Relaxed structures from a DFT study of 2,2,6,6-tetramethyl-3,5-heptanedione (enol) adsorbed on Si(100)-(2×1), with one OH and one H on each dimer, and every OH on the same side of the row

They can include metastable forms and reference structures, such as a clean host or a free molecule. Learned potentials proposed many of the starting structures, and made any amorphous part.

A slab (C11H68O10Si112), relaxed in r2SCAN+rVV10 with the first 64 atoms held:
201
Lattice="15.3747 0 0 0 15.3747 0 0 0 35" pbc="T T F"
H 1.139 0 5.006
H 2.704 0 5.006
H 4.983 0 5.006
H 6.548 0 5.006
H 8.827 0 5.006
H 10.392 0 5.006
H 12.671 0 5.006
H 14.235 0 5.006
H 1.137 3.844 5
H 2.707 3.844 5
H 4.98 3.844 5
H 6.551 3.844 5
H 8.824 3.844 5
H 10.395 3.844 5
H 12.668 3.844 5
H 14.238 3.844 5
H 1.139 7.687 5.006
H 2.704 7.687 5.006
H 4.983 7.687 5.006
H 6.548 7.687 5.006
H 8.827 7.687 5.006
H 10.392 7.687 5.006
H 12.671 7.687 5.006
H 14.235 7.687 5.006
H 1.137 11.531 5
H 2.707 11.531 5
H 4.98 11.531 5
H 6.551 11.531 5
H 8.824 11.531 5
H 10.395 11.531 5
H 12.668 11.531 5
H 14.238 11.531 5
Si 0 0 5.928
Si 3.844 0 5.928
Si 7.687 0 5.928
Si 11.531 0 5.928
Si 0 3.844 5.928
Si 3.844 3.844 5.928
Si 7.687 3.844 5.928
Si 11.531 3.844 5.928
Si 0 7.687 5.928
Si 3.844 7.687 5.928
Si 7.687 7.687 5.928
Si 11.531 7.687 5.928
Si 0 11.531 5.928
Si 3.844 11.531 5.928
Si 7.687 11.531 5.928
Si 11.531 11.531 5.928
Si 0 1.922 7.287
Si 3.844 1.922 7.287
Si 7.687 1.922 7.287
Si 11.531 1.922 7.287
Si 0 5.766 7.287
Si 3.844 5.766 7.287
Si 7.687 5.766 7.287
Si 11.531 5.766 7.287
Si 0 9.609 7.287
Si 3.844 9.609 7.287
Si 7.687 9.609 7.287
Si 11.531 9.609 7.287
Si 0 13.453 7.287
Si 3.844 13.453 7.287
Si 7.687 13.453 7.287
Si 11.531 13.453 7.287
Si 1.924 1.956 8.646
Si 5.764 1.955 8.647
Si 9.61 1.954 8.643
Si 13.452 1.954 8.643
Si 1.925 5.733 8.646
Si 5.762 5.733 8.647
Si 9.611 5.735 8.643
Si 13.451 5.735 8.643
Si 1.923 9.64 8.645
Si 5.764 9.64 8.645
Si 9.61 9.641 8.642
Si 13.452 9.642 8.643
Si 1.927 13.426 8.645
Si 5.76 13.426 8.646
Si 9.614 13.421 8.641
Si 13.448 13.421 8.641
Si 1.936 0.004 9.926
Si 5.749 0.005 9.93
Si 9.621 -0.001 9.918
Si 1.923 7.687 9.925
Si 5.761 7.687 9.926
Si 9.609 7.689 9.921
Si 13.45 7.689 9.921
Si 13.443 15.373 9.918
Si 1.933 3.844 10.087
Si 5.756 3.843 10.088
Si 9.614 3.844 10.08
Si 13.449 3.845 10.079
Si 1.923 11.532 10.077
Si 5.764 11.532 10.078
Si 9.613 11.531 10.076
Si 13.452 11.531 10.078
Si 7.687 7.671 11.239
Si 11.529 7.676 11.243
Si 15.371 7.672 11.238
Si -0.001 15.341 11.214
Si 7.691 15.34 11.212
Si 3.84 0.018 11.284
Si 11.532 0 11.26
Si 3.841 7.672 11.253
Si 0.001 3.841 11.463
Si 3.845 3.826 11.513
Si 7.688 3.841 11.466
Si 11.532 3.835 11.488
Si -0.001 11.526 11.472
Si 3.843 11.533 11.476
Si 7.691 11.524 11.469
Si 11.532 11.529 11.478
Si 7.682 1.797 12.664
Si 15.367 1.8 12.66
Si 7.69 5.854 12.729
Si 11.532 5.858 12.732
Si 15.372 5.854 12.727
Si 3.836 9.511 12.723
Si 7.683 9.504 12.713
Si 11.525 9.505 12.723
Si 15.366 9.503 12.714
Si 0.001 13.54 12.725
Si 3.841 13.547 12.734
Si 7.688 13.538 12.72
Si 11.536 13.546 12.734
Si 3.83 1.827 12.821
Si 11.532 1.825 12.765
Si 3.843 5.856 12.75
Si 9.569 1.204 13.931
Si 13.484 1.212 13.946
Si 1.911 6.484 13.942
Si 5.775 6.488 13.941
Si 9.61 6.476 13.941
Si 13.455 6.475 13.942
Si 1.907 8.905 13.942
Si 5.759 8.908 13.941
Si 9.597 8.899 13.944
Si 13.444 8.898 13.945
Si 5.769 14.146 13.937
Si 1.918 14.155 13.947
Si 9.608 14.156 13.936
Si 13.46 14.163 13.941
Si 1.843 1.201 13.976
Si 5.81 1.196 13.96
H 1.875 5.985 15.349
H 9.607 5.961 15.345
H 13.456 5.958 15.345
H 1.907 13.625 15.346
H 5.772 13.593 15.322
H 9.606 13.639 15.339
H 13.464 13.643 15.343
H 5.805 6 15.352
O 1.531 1.804 15.481
O 5.955 1.828 15.494
O 9.358 1.852 15.462
O 13.539 1.853 15.479
O 1.803 9.549 15.477
O 9.493 9.546 15.477
O 13.353 9.544 15.479
O 5.674 9.55 15.477
H 14.436 1.942 15.827
H 6.868 1.954 15.781
H 6.514 9.63 15.941
H 14.19 9.626 15.947
H 2.639 9.654 15.943
H 10.147 1.906 16.011
H 3.269 3.668 16.013
H 10.325 9.614 15.956
H 2.196 1.62 16.19
H 4.937 4.03 16.473
C 3.895 4.122 16.782
H 3.642 5.182 16.849
H 8.101 0.084 17.1
H 7.321 13.87 17.083
O 3.38 1.238 17.301
H 4.19 15.325 17.349
C 7.842 14.591 17.712
O 4.991 14.775 17.659
H 1.567 3.002 17.766
C 4.093 2.003 18.014
H 8.772 14.137 18.063
C 3.666 3.459 18.152
C 5.7 0.22 18.397
C 2.175 3.512 18.512
C 5.276 1.513 18.626
H 1.852 4.554 18.558
H 5.524 4.293 18.941
C 6.982 14.994 18.922
H 6.086 13.019 19.123
H 8.057 1.488 19.24
H 5.875 2.164 19.236
C 4.469 4.217 19.209
H 4.079 5.233 19.291
H 1.988 3.053 19.485
C 6.628 13.738 19.735
C 7.763 0.597 19.797
H 7.546 13.269 20.094
H 8.672 0.111 20.152
H 4.391 3.748 20.193
H 6.013 13.992 20.601
H 7.186 0.908 20.67

A slab (C11H68O10Si112), relaxed in r2SCAN+rVV10 with the first 64 atoms held:
201
Lattice="15.3747 0 0 0 15.3747 0 0 0 35" pbc="T T F"
H 1.139 0 5.006
H 2.704 0 5.006
H 4.983 0 5.006
H 6.548 0 5.006
H 8.827 0 5.006
H 10.392 0 5.006
H 12.671 0 5.006
H 14.235 0 5.006
H 1.137 3.844 5
H 2.707 3.844 5
H 4.98 3.844 5
H 6.551 3.844 5
H 8.824 3.844 5
H 10.395 3.844 5
H 12.668 3.844 5
H 14.238 3.844 5
H 1.139 7.687 5.006
H 2.704 7.687 5.006
H 4.983 7.687 5.006
H 6.548 7.687 5.006
H 8.827 7.687 5.006
H 10.392 7.687 5.006
H 12.671 7.687 5.006
H 14.235 7.687 5.006
H 1.137 11.531 5
H 2.707 11.531 5
H 4.98 11.531 5
H 6.551 11.531 5
H 8.824 11.531 5
H 10.395 11.531 5
H 12.668 11.531 5
H 14.238 11.531 5
Si 0 0 5.928
Si 3.844 0 5.928
Si 7.687 0 5.928
Si 11.531 0 5.928
Si 0 3.844 5.928
Si 3.844 3.844 5.928
Si 7.687 3.844 5.928
Si 11.531 3.844 5.928
Si 0 7.687 5.928
Si 3.844 7.687 5.928
Si 7.687 7.687 5.928
Si 11.531 7.687 5.928
Si 0 11.531 5.928
Si 3.844 11.531 5.928
Si 7.687 11.531 5.928
Si 11.531 11.531 5.928
Si 0 1.922 7.287
Si 3.844 1.922 7.287
Si 7.687 1.922 7.287
Si 11.531 1.922 7.287
Si 0 5.766 7.287
Si 3.844 5.766 7.287
Si 7.687 5.766 7.287
Si 11.531 5.766 7.287
Si 0 9.609 7.287
Si 3.844 9.609 7.287
Si 7.687 9.609 7.287
Si 11.531 9.609 7.287
Si 0 13.453 7.287
Si 3.844 13.453 7.287
Si 7.687 13.453 7.287
Si 11.531 13.453 7.287
Si 1.921 1.954 8.644
Si 5.767 1.956 8.646
Si 9.607 1.955 8.647
Si 13.454 1.954 8.643
Si 1.92 5.735 8.643
Si 5.769 5.733 8.647
Si 9.606 5.733 8.647
Si 13.455 5.735 8.643
Si 1.921 9.642 8.643
Si 5.766 9.64 8.645
Si 9.608 9.64 8.645
Si 13.454 9.641 8.642
Si 1.917 13.422 8.642
Si 5.771 13.426 8.646
Si 9.604 13.427 8.646
Si 13.458 13.421 8.641
Si 1.913 -0.001 9.919
Si 5.78 0.005 9.928
Si 9.592 0.005 9.93
Si 13.466 -0.001 9.918
Si 1.919 7.689 9.92
Si 5.766 7.687 9.925
Si 9.605 7.687 9.925
Si 13.453 7.688 9.921
Si 1.919 3.844 10.079
Si 5.777 3.843 10.088
Si 9.599 3.843 10.088
Si 13.459 3.844 10.08
Si 1.921 11.531 10.077
Si 5.766 11.532 10.077
Si 9.608 11.533 10.077
Si 13.457 11.531 10.076
Si 3.84 7.672 11.239
Si 11.531 7.671 11.238
Si 15.373 7.676 11.243
Si 3.843 15.342 11.216
Si 11.535 15.339 11.211
Si 0.002 0.001 11.261
Si 7.684 0.02 11.286
Si 7.685 7.673 11.252
Si 0.001 3.835 11.489
Si 3.846 3.841 11.465
Si 7.689 3.826 11.515
Si 11.532 3.842 11.465
Si 0.002 11.529 11.477
Si 3.843 11.526 11.472
Si 7.687 11.534 11.476
Si 11.535 11.524 11.468
Si 3.838 1.8 12.664
Si 11.527 1.797 12.661
Si 0.002 5.859 12.732
Si 3.841 5.854 12.727
Si 11.534 5.855 12.729
Si 3.835 9.504 12.713
Si 7.68 9.512 12.722
Si 11.527 9.504 12.712
Si 15.369 9.506 12.723
Si 0.005 13.546 12.734
Si 3.846 13.54 12.726
Si 7.685 13.548 12.734
Si 11.532 13.538 12.719
Si 0.001 1.825 12.768
Si 7.675 1.828 12.825
Si 7.687 5.857 12.751
Si 1.954 1.211 13.949
Si 13.412 1.202 13.931
Si 1.924 6.475 13.942
Si 5.755 6.486 13.942
Si 9.619 6.491 13.941
Si 13.454 6.476 13.941
Si 1.914 8.898 13.945
Si 5.751 8.906 13.942
Si 9.603 8.91 13.94
Si 13.44 8.899 13.943
Si 9.614 14.146 13.937
Si 1.929 14.163 13.941
Si 5.762 14.154 13.948
Si 13.452 14.155 13.935
Si 5.688 1.2 13.983
Si 9.657 1.195 13.96
H 1.925 5.959 15.346
H 5.718 5.988 15.349
H 13.45 5.961 15.345
H 1.933 13.642 15.343
H 5.753 13.623 15.346
H 9.616 13.594 15.322
H 13.451 13.639 15.338
H 9.652 6.005 15.352
O 5.376 1.798 15.49
O 9.812 1.822 15.494
O 13.195 1.847 15.464
O 2.009 1.851 15.482
O 1.823 9.545 15.479
O 13.335 9.547 15.477
O 5.646 9.551 15.476
O 9.52 9.554 15.476
H 2.906 1.938 15.83
H 10.727 1.942 15.778
H 2.66 9.628 15.946
H 10.361 9.634 15.938
H 6.481 9.658 15.943
H 13.981 1.898 16.017
H 7.073 3.651 16.017
H 14.166 9.613 15.958
H 6.044 1.623 16.197
H 8.76 4.017 16.397
C 7.733 4.115 16.75
H 7.484 5.176 16.812
H 11.942 0.013 17.078
H 11.137 13.811 17.099
O 7.245 1.25 17.312
H 8.037 15.329 17.368
C 11.677 14.534 17.709
O 8.833 14.77 17.677
H 5.45 3.023 17.853
C 7.976 2.014 18.009
C 7.565 3.475 18.139
H 12.604 14.072 18.057
C 9.561 0.214 18.4
C 9.156 1.514 18.618
C 6.092 3.539 18.565
H 5.776 4.583 18.613
H 9.463 4.302 18.834
C 10.839 14.976 18.921
C 8.418 4.246 19.146
H 11.95 1.457 19.189
H 9.77 2.163 19.215
H 8.044 5.269 19.22
H 9.907 13.023 19.174
H 5.947 3.092 19.551
C 11.647 0.582 19.767
C 10.472 13.744 19.764
H 12.553 0.087 20.12
H 8.374 3.801 20.142
H 11.386 13.264 20.121
H 11.088 0.918 20.642
H 9.873 14.027 20.632

A slab (C11H68O10Si112), relaxed in r2SCAN+rVV10 with the first 64 atoms held:
201
Lattice="15.3747 0 0 0 15.3747 0 0 0 35" pbc="T T F"
H 1.139 0 5.006
H 2.704 0 5.006
H 4.983 0 5.006
H 6.548 0 5.006
H 8.827 0 5.006
H 10.392 0 5.006
H 12.671 0 5.006
H 14.235 0 5.006
H 1.137 3.844 5
H 2.707 3.844 5
H 4.98 3.844 5
H 6.551 3.844 5
H 8.824 3.844 5
H 10.395 3.844 5
H 12.668 3.844 5
H 14.238 3.844 5
H 1.139 7.687 5.006
H 2.704 7.687 5.006
H 4.983 7.687 5.006
H 6.548 7.687 5.006
H 8.827 7.687 5.006
H 10.392 7.687 5.006
H 12.671 7.687 5.006
H 14.235 7.687 5.006
H 1.137 11.531 5
H 2.707 11.531 5
H 4.98 11.531 5
H 6.551 11.531 5
H 8.824 11.531 5
H 10.395 11.531 5
H 12.668 11.531 5
H 14.238 11.531 5
Si 0 0 5.928
Si 3.844 0 5.928
Si 7.687 0 5.928
Si 11.531 0 5.928
Si 0 3.844 5.928
Si 3.844 3.844 5.928
Si 7.687 3.844 5.928
Si 11.531 3.844 5.928
Si 0 7.687 5.928
Si 3.844 7.687 5.928
Si 7.687 7.687 5.928
Si 11.531 7.687 5.928
Si 0 11.531 5.928
Si 3.844 11.531 5.928
Si 7.687 11.531 5.928
Si 11.531 11.531 5.928
Si 0 1.922 7.287
Si 3.844 1.922 7.287
Si 7.687 1.922 7.287
Si 11.531 1.922 7.287
Si 0 5.766 7.287
Si 3.844 5.766 7.287
Si 7.687 5.766 7.287
Si 11.531 5.766 7.287
Si 0 9.609 7.287
Si 3.844 9.609 7.287
Si 7.687 9.609 7.287
Si 11.531 9.609 7.287
Si 0 13.453 7.287
Si 3.844 13.453 7.287
Si 7.687 13.453 7.287
Si 11.531 13.453 7.287
Si 1.921 1.954 8.644
Si 5.767 1.956 8.646
Si 9.607 1.955 8.646
Si 13.454 1.954 8.643
Si 1.919 5.736 8.643
Si 5.769 5.735 8.646
Si 9.605 5.735 8.646
Si 13.456 5.736 8.643
Si 1.921 9.641 8.644
Si 5.766 9.641 8.646
Si 9.608 9.641 8.645
Si 13.453 9.64 8.644
Si 1.917 13.421 8.642
Si 5.772 13.425 8.646
Si 9.603 13.425 8.645
Si 13.459 13.42 8.641
Si 5.78 0.005 9.927
Si 9.589 0.003 9.927
Si 1.92 7.688 9.924
Si 5.766 7.689 9.926
Si 9.605 7.688 9.925
Si 13.452 7.688 9.923
Si 1.909 15.373 9.92
Si 13.468 15.373 9.915
Si 1.917 3.845 10.079
Si 5.775 3.845 10.085
Si 9.599 3.844 10.084
Si 13.46 3.846 10.078
Si 1.921 11.531 10.08
Si 5.767 11.532 10.081
Si 9.606 11.532 10.08
Si 13.456 11.53 10.079
Si 3.842 7.668 11.243
Si 11.529 7.668 11.242
Si 15.373 7.676 11.245
Si 3.841 15.338 11.211
Si 11.534 15.335 11.201
Si -0.001 0.003 11.267
Si 7.683 0.021 11.287
Si 7.686 7.678 11.252
Si 0.001 3.835 11.491
Si 3.844 3.844 11.462
Si 7.688 3.83 11.507
Si 11.532 3.846 11.459
Si 0.001 11.529 11.481
Si 3.844 11.524 11.476
Si 7.687 11.534 11.484
Si 11.532 11.522 11.471
Si 11.525 1.797 12.64
Si 3.831 1.8 12.65
Si 0.001 5.859 12.733
Si 3.845 5.851 12.735
Si 7.688 5.86 12.741
Si 11.531 5.852 12.736
Si 3.837 9.5 12.717
Si 7.681 9.51 12.732
Si 11.525 9.5 12.715
Si 15.369 9.506 12.726
Si 0.004 13.546 12.739
Si 3.845 13.541 12.727
Si 11.529 13.539 12.717
Si 7.682 13.551 12.741
Si 7.671 1.836 12.82
Si 15.372 1.828 12.776
Si 1.956 1.214 13.949
Si 9.659 1.208 13.943
Si 13.398 1.204 13.925
Si 1.924 6.474 13.945
Si 5.764 6.475 13.949
Si 9.612 6.479 13.95
Si 13.454 6.474 13.944
Si 1.914 8.897 13.948
Si 5.75 8.899 13.949
Si 13.439 8.898 13.945
Si 1.929 14.165 13.944
Si 9.614 14.164 13.932
Si 13.446 14.159 13.935
Si 5.68 1.212 13.969
Si 9.605 8.903 13.951
Si 5.758 14.164 13.95
H 1.921 5.958 15.348
H 13.452 5.96 15.348
H 1.936 13.645 15.345
H 9.627 13.646 15.33
H 13.432 13.655 15.344
H 5.758 5.963 15.353
H 9.62 5.965 15.355
H 5.746 13.639 15.351
O 5.358 1.824 15.469
O 9.855 1.84 15.472
O 13.139 1.842 15.454
O 2.034 1.855 15.48
O 1.826 9.544 15.481
O 5.637 9.546 15.482
O 13.329 9.546 15.479
O 9.536 9.556 15.485
H 10.782 1.876 15.744
H 2.937 1.95 15.81
H 2.664 9.625 15.947
H 10.384 9.643 15.933
H 13.895 1.858 16.047
H 6.468 9.649 15.957
H 14.158 9.613 15.962
H 8.024 3.608 16.067
H 6.047 1.66 16.152
H 6.505 3.587 16.977
C 7.567 3.822 17.035
O 7.277 1.082 17.168
H 7.662 4.892 17.229
H 11.127 13.27 17.299
H 7.529 14.943 17.275
H 10.277 3.411 17.397
H 9.694 12.238 17.385
O 8.042 14.146 17.639
C 8.211 1.545 17.88
C 10.476 12.714 17.976
C 8.268 3.044 18.151
C 9.699 3.565 18.309
C 9 14.667 18.377
C 9.128 0.656 18.514
H 9.663 4.639 18.504
H 11.071 11.938 18.461
H 9.921 1.052 19.122
H 10.225 3.101 19.144
C 9.876 13.636 19.051
H 11.659 14.876 19.223
H 6.48 2.886 19.396
H 8.179 12.323 19.428
C 7.506 3.252 19.475
H 7.473 4.319 19.708
C 11.004 14.275 19.857
C 8.978 12.808 19.986
H 7.996 2.734 20.302
H 11.608 13.489 20.311
H 9.578 12.04 20.478
H 10.62 14.907 20.66
H 8.53 13.438 20.757

A slab (C11H68O10Si112), relaxed in r2SCAN+rVV10 with the first 64 atoms held:
201
Lattice="15.3747 0 0 0 15.3747 0 0 0 35" pbc="T T F"
H 1.139 0 5.006
H 2.704 0 5.006
H 4.983 0 5.006
H 6.548 0 5.006
H 8.827 0 5.006
H 10.392 0 5.006
H 12.671 0 5.006
H 14.235 0 5.006
H 1.137 3.844 5
H 2.707 3.844 5
H 4.98 3.844 5
H 6.551 3.844 5
H 8.824 3.844 5
H 10.395 3.844 5
H 12.668 3.844 5
H 14.238 3.844 5
H 1.139 7.687 5.006
H 2.704 7.687 5.006
H 4.983 7.687 5.006
H 6.548 7.687 5.006
H 8.827 7.687 5.006
H 10.392 7.687 5.006
H 12.671 7.687 5.006
H 14.235 7.687 5.006
H 1.137 11.531 5
H 2.707 11.531 5
H 4.98 11.531 5
H 6.551 11.531 5
H 8.824 11.531 5
H 10.395 11.531 5
H 12.668 11.531 5
H 14.238 11.531 5
Si 0 0 5.928
Si 3.844 0 5.928
Si 7.687 0 5.928
Si 11.531 0 5.928
Si 0 3.844 5.928
Si 3.844 3.844 5.928
Si 7.687 3.844 5.928
Si 11.531 3.844 5.928
Si 0 7.687 5.928
Si 3.844 7.687 5.928
Si 7.687 7.687 5.928
Si 11.531 7.687 5.928
Si 0 11.531 5.928
Si 3.844 11.531 5.928
Si 7.687 11.531 5.928
Si 11.531 11.531 5.928
Si 0 1.922 7.287
Si 3.844 1.922 7.287
Si 7.687 1.922 7.287
Si 11.531 1.922 7.287
Si 0 5.766 7.287
Si 3.844 5.766 7.287
Si 7.687 5.766 7.287
Si 11.531 5.766 7.287
Si 0 9.609 7.287
Si 3.844 9.609 7.287
Si 7.687 9.609 7.287
Si 11.531 9.609 7.287
Si 0 13.453 7.287
Si 3.844 13.453 7.287
Si 7.687 13.453 7.287
Si 11.531 13.453 7.287
Si 1.923 1.956 8.645
Si 5.764 1.955 8.646
Si 9.61 1.954 8.643
Si 13.452 1.954 8.644
Si 1.925 5.734 8.646
Si 5.762 5.734 8.647
Si 9.611 5.735 8.643
Si 13.45 5.734 8.644
Si 1.923 9.642 8.644
Si 5.765 9.64 8.645
Si 9.609 9.64 8.644
Si 13.452 9.642 8.642
Si 1.927 13.427 8.646
Si 5.76 13.426 8.646
Si 9.614 13.42 8.641
Si 13.448 13.423 8.643
Si 1.935 0.006 9.928
Si 5.749 0.004 9.928
Si 13.445 0 9.922
Si 1.922 7.689 9.924
Si 5.761 7.688 9.925
Si 9.607 7.688 9.923
Si 13.448 7.689 9.92
Si 9.623 15.372 9.916
Si 1.931 3.844 10.086
Si 5.756 3.843 10.087
Si 9.616 3.845 10.079
Si 13.449 3.843 10.081
Si 1.924 11.533 10.079
Si 5.764 11.532 10.078
Si 9.611 11.53 10.078
Si 13.452 11.532 10.077
Si 7.685 7.668 11.242
Si 11.528 7.676 11.244
Si 15.37 7.672 11.236
Si 0 15.344 11.22
Si 7.692 15.336 11.209
Si 3.841 0.02 11.282
Si 11.531 0.001 11.262
Si 3.841 7.676 11.25
Si 0.001 3.839 11.467
Si 3.843 3.829 11.508
Si 7.689 3.843 11.463
Si 11.531 3.834 11.49
Si -0.001 11.527 11.472
Si 3.845 11.534 11.478
Si 7.688 11.523 11.473
Si 11.532 11.528 11.478
Si 7.686 1.796 12.653
Si 15.371 1.8 12.673
Si 3.84 5.859 12.743
Si 7.686 5.852 12.734
Si 11.531 5.858 12.733
Si 15.37 5.855 12.724
Si 3.837 9.511 12.726
Si 7.68 9.501 12.716
Si 11.524 9.505 12.724
Si 15.364 9.504 12.711
Si 0.003 13.54 12.727
Si 7.685 13.539 12.723
Si 11.536 13.545 12.733
Si 3.842 13.551 12.733
Si 3.83 1.831 12.816
Si 11.53 1.825 12.77
Si 9.565 1.2 13.931
Si 1.91 6.486 13.937
Si 5.767 6.479 13.945
Si 9.609 6.475 13.943
Si 13.454 6.475 13.942
Si 1.904 8.906 13.94
Si 5.757 8.902 13.947
Si 9.595 8.898 13.945
Si 13.444 8.898 13.945
Si 1.92 14.154 13.948
Si 5.766 14.16 13.938
Si 9.608 14.154 13.935
Si 13.46 14.161 13.942
Si 1.853 1.2 13.987
Si 5.813 1.213 13.951
Si 13.482 1.21 13.951
H 1.875 5.987 15.342
H 9.607 5.96 15.347
H 13.457 5.959 15.345
H 1.913 13.621 15.345
H 5.756 13.607 15.322
H 9.609 13.64 15.339
H 13.462 13.64 15.343
H 5.779 5.973 15.352
O 1.559 1.795 15.497
O 9.338 1.838 15.465
O 13.526 1.847 15.486
O 5.973 1.881 15.469
O 1.794 9.549 15.475
O 5.678 9.544 15.484
O 9.49 9.545 15.479
O 13.356 9.545 15.479
H 6.888 1.95 15.769
H 14.418 1.926 15.849
H 4.021 3.851 15.905
H 6.52 9.626 15.942
H 14.195 9.627 15.944
H 2.626 9.653 15.947
H 10.121 1.893 16.022
H 10.321 9.61 15.96
H 2.27 1.708 16.171
H 2.492 3.755 16.789
C 3.518 4.114 16.839
H 3.489 5.203 16.912
H 7.261 13.735 16.959
H 8.11 15.266 17.216
O 3.539 1.383 17.291
H 6.268 4.003 17.302
H 4.13 15.329 17.386
C 7.785 14.341 17.698
O 4.84 14.673 17.699
C 4.409 2.04 17.926
C 4.271 3.553 18.044
H 8.672 13.795 18.025
C 5.631 4.251 18.153
H 5.476 5.332 18.153
C 5.685 0.021 18.403
C 5.487 1.371 18.573
H 5.864 12.71 18.801
C 6.884 14.631 18.913
H 6.202 1.939 19.141
H 6.158 3.999 19.073
H 2.478 3.327 19.266
C 3.454 3.811 19.325
H 3.3 4.886 19.445
H 8.107 0.958 19.52
C 6.415 13.305 19.527
C 7.674 0.053 19.949
H 7.283 12.733 19.86
H 3.974 3.437 20.21
H 8.496 14.814 20.32
H 5.769 13.479 20.39
H 7.051 0.335 20.8

A slab (C11H68O10Si112), relaxed in r2SCAN+rVV10 with the first 64 atoms held:
201
Lattice="15.3747 0 0 0 15.3747 0 0 0 35" pbc="T T F"
H 1.139 0 5.006
H 2.704 0 5.006
H 4.983 0 5.006
H 6.548 0 5.006
H 8.827 0 5.006
H 10.392 0 5.006
H 12.671 0 5.006
H 14.235 0 5.006
H 1.137 3.844 5
H 2.707 3.844 5
H 4.98 3.844 5
H 6.551 3.844 5
H 8.824 3.844 5
H 10.395 3.844 5
H 12.668 3.844 5
H 14.238 3.844 5
H 1.139 7.687 5.006
H 2.704 7.687 5.006
H 4.983 7.687 5.006
H 6.548 7.687 5.006
H 8.827 7.687 5.006
H 10.392 7.687 5.006
H 12.671 7.687 5.006
H 14.235 7.687 5.006
H 1.137 11.531 5
H 2.707 11.531 5
H 4.98 11.531 5
H 6.551 11.531 5
H 8.824 11.531 5
H 10.395 11.531 5
H 12.668 11.531 5
H 14.238 11.531 5
Si 0 0 5.928
Si 3.844 0 5.928
Si 7.687 0 5.928
Si 11.531 0 5.928
Si 0 3.844 5.928
Si 3.844 3.844 5.928
Si 7.687 3.844 5.928
Si 11.531 3.844 5.928
Si 0 7.687 5.928
Si 3.844 7.687 5.928
Si 7.687 7.687 5.928
Si 11.531 7.687 5.928
Si 0 11.531 5.928
Si 3.844 11.531 5.928
Si 7.687 11.531 5.928
Si 11.531 11.531 5.928
Si 0 1.922 7.287
Si 3.844 1.922 7.287
Si 7.687 1.922 7.287
Si 11.531 1.922 7.287
Si 0 5.766 7.287
Si 3.844 5.766 7.287
Si 7.687 5.766 7.287
Si 11.531 5.766 7.287
Si 0 9.609 7.287
Si 3.844 9.609 7.287
Si 7.687 9.609 7.287
Si 11.531 9.609 7.287
Si 0 13.453 7.287
Si 3.844 13.453 7.287
Si 7.687 13.453 7.287
Si 11.531 13.453 7.287
Si 1.924 1.956 8.642
Si 5.764 1.957 8.643
Si 9.613 1.956 8.649
Si 13.45 1.957 8.649
Si 1.924 5.733 8.644
Si 5.764 5.733 8.646
Si 9.613 5.73 8.65
Si 13.448 5.73 8.649
Si 1.924 9.64 8.639
Si 5.763 9.639 8.639
Si 9.611 9.637 8.643
Si 13.452 9.637 8.642
Si 1.927 13.423 8.64
Si 5.76 13.424 8.641
Si 9.615 13.429 8.646
Si 13.447 13.429 8.646
Si 1.935 0.001 9.916
Si 5.752 0.004 9.918
Si 9.625 0.007 9.934
Si 13.433 0.008 9.933
Si 1.925 7.689 9.918
Si 5.761 7.689 9.919
Si 9.611 7.686 9.926
Si 13.448 7.685 9.925
Si 1.928 3.843 10.083
Si 5.766 3.842 10.087
Si 9.623 3.841 10.098
Si 13.438 3.84 10.098
Si 1.93 11.53 10.07
Si 5.758 11.53 10.068
Si 9.61 11.531 10.07
Si 13.456 11.531 10.069
Si 0.002 7.673 11.232
Si 3.842 7.676 11.244
Si 7.682 7.674 11.235
Si 0.003 15.345 11.208
Si 7.682 15.351 11.212
Si 3.843 0.001 11.263
Si 11.528 0.019 11.299
Si 11.53 7.671 11.255
Si -0.001 3.841 11.469
Si 3.846 3.834 11.494
Si 7.694 3.837 11.478
Si 11.53 3.822 11.538
Si 0.009 11.522 11.456
Si 3.845 11.528 11.476
Si 7.68 11.522 11.453
Si 11.535 11.527 11.46
Si 7.685 1.794 12.686
Si 15.369 1.796 12.67
Si 0.008 5.859 12.723
Si 3.847 5.86 12.735
Si 7.684 5.861 12.728
Si 0.001 9.507 12.703
Si 3.838 9.506 12.723
Si 7.672 9.511 12.704
Si 11.527 9.518 12.716
Si 0.011 13.534 12.701
Si 3.848 13.543 12.735
Si 7.674 13.533 12.696
Si 11.537 13.528 12.727
Si 3.843 1.823 12.771
Si 11.531 5.864 12.766
Si 11.521 1.817 12.859
Si 1.879 1.198 13.936
Si 1.924 6.479 13.942
Si 5.769 6.479 13.945
Si 9.592 6.518 13.938
Si 13.475 6.509 13.935
Si 1.908 8.901 13.942
Si 5.758 8.902 13.945
Si 9.589 8.931 13.929
Si 13.452 8.925 13.934
Si 9.595 14.103 13.915
Si 13.473 14.12 13.927
Si 1.919 14.152 13.934
Si 5.775 14.154 13.939
Si 9.53 1.146 13.999
Si 5.79 1.202 13.958
Si 13.512 1.161 13.976
H 1.914 5.963 15.345
H 5.772 5.963 15.348
H 9.553 13.526 15.289
H 1.9 13.636 15.337
H 5.792 13.623 15.336
H 13.523 13.575 15.314
H 13.536 6.036 15.35
H 9.532 6.072 15.359
O 9.168 1.682 15.533
O 13.671 1.715 15.542
O 1.636 1.838 15.461
O 5.812 1.837 15.492
O 1.784 9.552 15.471
O 5.667 9.554 15.475
O 9.474 9.577 15.461
O 13.37 9.569 15.469
H 14.587 1.859 15.812
H 11.746 4.907 15.817
H 6.692 1.897 15.884
H 11.846 3.157 15.943
H 14.208 9.635 15.938
H 10.266 3.969 16.025
H 2.601 9.6 15.978
H 6.497 9.61 15.958
H 10.288 9.587 15.974
H 2.388 1.832 16.062
H 9.808 1.579 16.256
C 11.316 4.036 16.311
H 11.309 14.781 16.47
H 11.825 13.279 17.227
H 11.844 1.502 17.422
H 8.896 14.315 17.4
C 11.69 14.349 17.399
H 12.672 14.784 17.595
H 13.488 4.957 17.714
C 11.469 4.197 17.829
H 11.398 6.345 17.764
H 13.413 3.2 17.884
H 9.814 5.591 18.02
C 11.065 1.695 18.146
H 9.556 12.813 18.057
C 12.958 4.137 18.205
C 10.874 5.531 18.27
C 9.385 13.871 18.27
C 10.749 3.047 18.517
C 10.727 14.561 18.562
C 10.454 0.65 18.807
H 8.712 13.955 19.122
H 13.094 4.24 19.284
H 10.968 5.67 19.348
O 9.892 3.286 19.398
O 9.557 0.883 19.737
H 11.51 12.904 19.706
H 9.506 1.916 19.793
C 11.336 13.973 19.845
H 12.292 14.447 20.076
H 10.666 14.111 20.692
